Relaxed structures: amorphous B70N30 at 2.633 g/cm³

A learned potential made each cell by melting and quenching, and DFT then relaxed it at 0 K.

A cell of the glass, at a fixed density (B70N30), relaxed in r2SCAN+rVV10:
100
Lattice="9.0541 0 0 0 9.0541 0 0 0 9.0541" pbc="T T T"
B 1.105 0.938 0.213
B 1.301 6.729 0.194
B 8.576 0.361 0.304
B 8.674 3.415 0.28
B 2.564 8.907 0.32
B 1.268 2.786 0.475
B 6.632 4.299 0.834
B 4.284 4.773 0.813
N 8.11 4.844 0.759
B 6.761 7.236 0.77
B 8.33 7.799 0.903
B 4.213 2.39 1.245
N 0.436 6.93 1.402
B 0.716 1.661 1.603
B 1.722 0.25 1.715
B 3.467 0.789 1.772
B 5.533 5.237 1.92
B 8.896 5.542 1.942
N 5.953 6.738 1.99
B 1.413 3.101 2.147
N 5.427 2.294 2.237
B 6.501 3.316 2.172
B 4.696 7.591 2.328
N 4.657 9.029 2.316
B 1.083 7.986 2.446
B 5.775 0.855 2.465
B 3.083 2.578 2.493
B 3.805 5.294 2.48
N 0.781 4.347 2.729
N 3.584 6.763 2.662
N 7.116 0.608 2.869
B 1.887 1.485 2.923
N 7.554 3.146 3.079
B 2.28 7.075 3.102
N 8.15 5.834 3.246
B 7.665 8.381 3.202
B 6.929 6.866 3.292
B 7.717 1.791 3.493
B 3.345 4.025 3.536
B 4.614 2.737 3.565
B 8.375 4.294 3.64
B 4.999 4.608 3.607
B 1.832 4.825 3.613
N 0.037 8.238 3.711
N 1.63 6.21 4.136
B 0.08 6.693 4.257
N 1.758 1.057 4.447
B 0.382 0.453 4.453
N 8.489 1.524 4.638
N 6.103 6.843 4.6
B 5.051 5.944 4.746
B 4.474 1.606 4.903
B 5.544 3.702 4.878
N 8.473 4.081 5.091
B 3.047 0.778 5.233
B 2.526 3.828 5.169
B 1.699 2.335 5.443
B 8.784 2.702 5.473
B 2.253 6.396 5.531
B 5.51 0.427 5.605
N 8.621 6.536 5.634
B 6.05 7.987 5.567
N 3.966 6.37 5.709
B 3.39 2.484 5.931
B 8.239 5.204 5.961
N 5.865 3.439 6.201
N 2.168 5.005 6.203
B 1.875 7.877 6.322
B 4.389 7.748 6.367
N 3.084 8.775 6.439
B 5.047 2.204 6.531
B 8.478 7.653 6.547
B 3.558 5.299 6.679
N 0.639 8.47 6.744
B 0.477 2.22 6.828
N 5.643 0.903 7.027
N 7.135 8.02 7.045
B 2.058 2.079 7.125
B 6.57 4.057 7.309
N 7.63 4.967 7.267
B 0.813 0.707 7.519
B 1.662 4.841 7.617
B 6.751 0.275 7.788
B 2.824 0.671 7.775
B 3.564 2.365 7.771
N 4.754 7.558 7.865
B 0.723 3.369 8.03
B 3.644 4.941 8.328
N 0.808 5.854 8.278
B 6.225 7.58 8.275
B 5.091 9.024 8.291
B 8.608 5.067 8.392
B 2.397 3.526 8.47
B 3.698 6.737 8.542
N 6.179 3.469 8.634
N 7.47 1.093 8.759
B 4.593 3.359 8.816
B 7.359 2.471 8.935
B 3.995 0.972 9.037
N 2.567 7.423 9.053

A cell of the glass, at a fixed density (B70N30), relaxed in r2SCAN+rVV10:
100
Lattice="9.0541 0 0 0 9.0541 0 0 0 9.0541" pbc="T T T"
N 0.79 1.144 0.127
N 4.298 7.113 0.203
N 3.246 1.43 0.292
B 5.185 3.729 0.272
N 2.354 5.72 0.269
B 0.986 8.632 0.285
B 5.977 0.86 0.539
B 7.433 1.924 0.719
B 5.566 6.384 0.753
N 4.68 4.938 0.909
B 5.862 2.493 1.143
N 0.536 3.62 1.074
B 3.073 6.932 1.101
B 1.681 4.717 1.303
B 0.717 2.024 1.37
B 2.142 8.225 1.644
B 2.976 0.862 1.685
N 8.35 1.952 2.005
B 5.718 0.43 2.158
N 8.493 7.281 2.221
B 8.642 3.473 2.329
N 2.752 4.021 2.315
B 4.011 4.908 2.324
B 0.636 8.142 2.327
N 1.822 1.74 2.388
B 8.774 5.925 2.396
N 5.989 6.74 2.379
B 2.988 2.62 2.48
N 7.73 4.866 2.517
B 7.15 7.726 2.501
N 1.155 5.633 2.568
N 3.519 6.404 2.586
B 6.317 5.301 2.697
B 4.132 0.004 2.803
N 6.929 0.012 2.886
B 4.285 1.635 2.916
B 5.721 2.837 2.857
B 2.072 6.795 2.957
B 8.102 0.932 3.143
N 5.21 4.371 3.185
B 4.677 7.335 3.151
N 0.444 0.028 3.439
B 1.662 4.473 3.519
B 1.397 1.116 3.655
N 0.286 3.712 3.706
B 8.074 4.68 4.084
B 6.789 2.572 4.242
N 8.027 1.72 4.431
B 3.987 1.244 4.604
N 1.584 7.155 4.732
B 0.412 8.171 4.668
B 0.211 2.683 4.781
B 5.09 4.301 4.752
N 2.324 4.774 4.828
N 1.425 1.7 4.93
B 4.601 7.201 4.944
B 6.73 4.323 5.282
B 7.853 5.703 5.413
B 3.979 8.813 5.396
B 1.625 5.812 5.489
N 8.4 8.416 5.544
B 7.938 0.784 5.636
B 4.253 2.687 5.587
B 3.595 4.402 5.604
B 2.911 7.519 5.634
B 5.999 2.772 5.679
B 5.014 5.728 5.792
N 9.006 3.32 6.226
B 1.123 1.179 6.266
B 7.803 7.283 6.355
B 7.865 4.369 6.542
B 6.878 1.552 6.843
B 3.077 8.776 6.846
B 8.672 1.96 6.864
N 1.198 5.485 6.898
B 8.734 5.767 6.853
B 5.888 7.044 6.867
B 4.899 8.684 6.87
B 3.459 3.359 7.045
B 1.178 3.889 6.986
B 5.168 2.459 7.147
N 2.089 0.68 7.162
N 2.852 7.232 7.203
B 4.348 4.987 7.327
N 2.151 3.104 7.679
B 5.6 0.872 7.795
N 4.965 3.735 7.877
B 4.115 7.582 7.873
B 7.107 7.831 7.891
B 1.725 6.487 8.055
B 8.419 6.852 8.114
B 7.842 4.992 8.203
B 2.094 1.59 8.348
B 7.193 0.503 8.446
B 8.546 1.748 8.491
B 6.765 6.296 8.626
N 0.655 7.475 8.551
B 3.817 5.574 8.85
B 4.605 1.64 9
B 8.489 3.553 8.996

A cell of the glass, at a fixed density (B70N30), relaxed in r2SCAN+rVV10:
100
Lattice="9.0541 0 0 0 9.0541 0 0 0 9.0541" pbc="T T T"
B 7.488 3.091 0.077
N 7.848 6.058 0.265
B 2.055 1.322 0.604
B 6.42 5.434 0.616
B 1.573 8.52 0.603
B 5.811 1.586 0.734
B 3.288 8.959 0.655
N 7.312 1.733 0.753
B 1.451 5.913 0.845
B 8.151 0.702 1.048
B 5.269 3.294 0.988
N 6.606 3.987 1.023
B 2.29 4.452 1.086
N 7.333 8.389 1.126
B 5.79 8.675 1.115
B 0.464 4.296 1.277
B 0.678 0.668 1.539
B 3.057 5.985 1.575
B 8.87 5.952 1.562
B 3.443 1.293 1.822
B 2.547 7.56 1.841
N 6.072 5.978 1.974
B 4.911 2.076 2.113
B 1.854 1.803 2.284
B 1.016 8.182 2.331
B 1.744 3.451 2.36
B 3.687 8.743 2.401
B 6.708 4.655 2.509
B 7.772 8.022 2.523
N 5.153 8.343 2.479
B 4.509 3.801 2.648
B 3.075 4.599 2.641
B 8.351 4.732 2.725
N 8.941 7.147 2.681
B 5.385 6.851 2.792
B 7.304 1.378 3.145
N 5.848 1.638 3.293
B 0.268 3.512 3.269
B 1.148 0.584 3.376
B 2.864 0.937 3.448
B 2.341 8.296 3.452
N 5.659 4.083 3.581
N 7.325 8.919 3.58
B 5.735 0.127 3.7
B 1.834 4.27 3.908
B 8.398 2.289 3.999
N 5.083 6.448 4.155
B 0.038 6.683 4.266
B 5.848 2.762 4.373
B 0.068 4.959 4.42
N 0.263 0.996 4.61
B 5.296 5.131 4.59
B 1.636 5.779 4.844
B 2.37 7.307 4.778
B 3.393 1.699 4.912
N 4.954 8.784 4.902
B 4.442 7.449 4.967
B 8.125 9.017 5
N 7.342 2.965 5.134
N 4.552 2.521 5.193
N 8.589 7.577 5.325
B 1.547 4.206 5.5
B 7.931 4.309 5.599
B 0.868 1.529 5.882
N 5.138 4.766 5.991
N 7.24 0.622 6.053
N 2.434 1.478 6.147
B 4.571 3.479 6.228
B 3.271 7.48 6.218
B 4.511 8.698 6.278
B 7.537 2.082 6.513
B 2.643 0.006 6.637
B 8.563 7.154 6.704
N 0.001 2.108 6.847
B 1.716 5.432 6.795
N 1.713 3.88 6.925
N 7.45 5.007 6.864
B 6.033 5.076 7.1
B 6.801 8.861 7.091
B 2.646 2.616 7.399
N 0.43 6.14 7.421
N 5.325 8.852 7.531
N 4.131 3.076 7.593
B 2.91 6.519 7.571
N 6.708 2.669 7.743
N 7.667 7.856 7.661
B 0.693 2.941 7.921
B 2.191 8.204 8.015
B 8.41 5.217 8.084
B 5.38 2.393 8.215
B 1.408 6.763 8.441
N 5.388 5.34 8.459
N 1.876 2.249 8.577
B 4.288 6.391 8.736
B 4.971 0.509 8.841
B 4.328 4.093 8.773
N 8.851 3.826 8.884
B 2.888 5.486 8.944
B 4.745 7.977 8.865
B 7.62 7.452 9.014
